Relaxed structures: Fm-3m KCl(100) on F-43m CdSe(110)

4 cells of KCl(100) on 3 of CdSe(110), with [001] along [001]; the film is strained by +3.9% and −2.1% in the plane and +0.1% along its normal. The learned potential PET-MAD placed the film on the substrate, for up to three pairs of terminations. DFT then relaxed up to 6 Å on each side of the interface, with the rest of the substrate held and the rest of the film rigid, and the same atoms of each slab alone.

The interface (33 Cd, 24 Cl, 24 K and 33 Se atoms), relaxed in r2SCAN+rVV10:
114
Lattice="0 6.1109 0 -12.9632 0 0 0 0 53.76" pbc="T T F"
Se -10.797 1.693 6.617
Se -6.476 1.693 6.617
Se -2.155 1.693 6.617
Cd -12.958 0.479 7.349
Cd -8.637 0.479 7.349
Cd -4.316 0.479 7.349
Cd -10.798 3.071 8.841
Cd -6.477 3.071 8.841
Cd -2.156 3.071 8.841
Se -12.96 4.598 9.011
Se -8.639 4.598 9.011
Se -4.318 4.598 9.011
Se -10.798 1.574 11.079
Se -6.477 1.574 11.079
Se -2.156 1.574 11.079
Cd -12.958 0.041 11.168
Cd -8.637 0.041 11.168
Cd -4.316 0.041 11.168
Cd -10.803 3.055 13.273
Cd -6.482 3.055 13.273
Cd -2.16 3.055 13.273
Se -8.642 4.583 13.273
Se -4.321 4.583 13.273
Se 0 4.583 13.273
Cd -8.642 0 15.434
Cd -4.321 0 15.434
Cd 0 0 15.434
Se -10.803 1.528 15.434
Se -6.482 1.528 15.434
Se -2.16 1.528 15.434
Cd -10.803 3.055 17.594
Cd -6.482 3.055 17.594
Cd -2.16 3.055 17.594
Se -8.642 4.583 17.594
Se -4.321 4.583 17.594
Se 0 4.583 17.594
Cd -8.642 0 19.755
Cd -4.321 0 19.755
Cd 0 0 19.755
Se -10.803 1.528 19.755
Se -6.482 1.528 19.755
Se -2.16 1.528 19.755
Cd -10.803 3.055 21.915
Cd -6.482 3.055 21.915
Cd -2.16 3.055 21.915
Se -8.642 4.583 21.915
Se -4.321 4.583 21.915
Se 0 4.583 21.915
Cd -8.622 0.062 24.003
Cd -0.025 0.053 24.012
Se -10.806 1.554 24.078
Se -6.453 1.569 24.098
Se -2.188 1.57 24.1
Cd -4.319 6.095 24.097
Se -8.606 4.587 26.127
Se -0.048 4.583 26.14
Cd -10.808 3.135 26.235
Cd -2.237 3.046 26.328
Cd -6.415 3.056 26.316
Se -4.324 4.662 26.336
Cd -8.662 0.485 27.739
Cd -12.946 0.476 27.764
Cd -4.338 0.298 28.347
Se -10.802 1.733 28.44
Se -6.537 1.699 28.541
Se -2.125 1.676 28.546
Cl -4.403 6.041 31.051
K -4.453 3.043 31.391
K -7.777 0.281 31.579
K -1.119 0.274 31.599
K -10.934 3.209 31.564
Cl -10.937 0.129 31.664
Cl -1.189 3.349 31.695
Cl -7.71 3.353 31.673
K -4.451 0.136 34.631
Cl -4.461 3.194 34.559
K -10.938 0.183 34.705
Cl -7.64 0.224 34.669
Cl -1.27 0.221 34.683
Cl -10.938 3.237 34.697
K -7.716 3.277 34.699
K -1.203 3.274 34.707
Cl -10.938 0.195 37.787
K -7.697 0.195 37.787
Cl -4.457 0.195 37.787
K -1.216 0.195 37.787
K -10.938 3.251 37.787
Cl -7.697 3.251 37.787
K -4.457 3.251 37.787
Cl -1.216 3.251 37.787
K -10.938 0.195 40.91
Cl -7.697 0.195 40.91
K -4.457 0.195 40.91
Cl -1.216 0.195 40.91
Cl -10.938 3.251 40.91
K -7.697 3.251 40.91
Cl -4.457 3.251 40.91
K -1.216 3.251 40.91
Cl -10.945 0.196 44.033
K -7.684 0.203 44.035
Cl -4.463 0.196 44.033
K -1.203 0.203 44.035
K -10.925 3.259 44.035
Cl -7.704 3.251 44.033
K -4.444 3.259 44.035
Cl -1.222 3.251 44.033
K -10.935 0.196 47.133
K -4.454 0.196 47.133
K -7.694 3.251 47.133
K -1.213 3.251 47.133
Cl -7.696 0.194 47.152
Cl -1.214 0.194 47.152
Cl -10.936 3.249 47.152
Cl -4.455 3.249 47.152

The strained slab of Fm-3m KCl(100) alone (24 Cl and 24 K atoms), relaxed in r2SCAN+rVV10:
48
Lattice="0 6.1109 0 -12.9632 0 0 0 0 28.8" pbc="T T F"
Cl -10.927 0.209 6.604
K -7.683 0.207 6.633
Cl -4.447 0.209 6.602
K -1.202 0.213 6.631
K -10.921 3.266 6.629
Cl -7.691 3.264 6.601
K -4.445 3.265 6.631
Cl -1.208 3.268 6.6
K -10.932 0.206 9.712
Cl -7.692 0.208 9.717
K -4.445 0.201 9.712
Cl -1.208 0.209 9.715
Cl -10.933 3.26 9.715
K -7.685 3.266 9.713
Cl -4.446 3.258 9.715
K -1.195 3.267 9.709
Cl -10.94 0.207 12.835
K -7.699 0.207 12.835
Cl -4.459 0.207 12.835
K -1.218 0.207 12.835
K -10.94 3.262 12.835
Cl -7.699 3.262 12.835
K -4.459 3.262 12.835
Cl -1.218 3.262 12.835
K -10.94 0.207 15.958
Cl -7.699 0.207 15.958
K -4.459 0.207 15.958
Cl -1.218 0.207 15.958
Cl -10.94 3.262 15.958
K -7.699 3.262 15.958
Cl -4.459 3.262 15.958
K -1.218 3.262 15.958
Cl -10.947 0.207 19.081
K -7.686 0.215 19.083
Cl -4.465 0.207 19.081
K -1.205 0.215 19.083
K -10.927 3.271 19.083
Cl -7.706 3.263 19.081
K -4.445 3.271 19.083
Cl -1.224 3.263 19.081
K -10.937 0.208 22.181
Cl -7.697 0.206 22.2
K -4.456 0.208 22.181
Cl -1.216 0.206 22.2
Cl -10.938 3.261 22.2
K -7.696 3.263 22.181
Cl -4.457 3.261 22.2
K -1.215 3.263 22.181
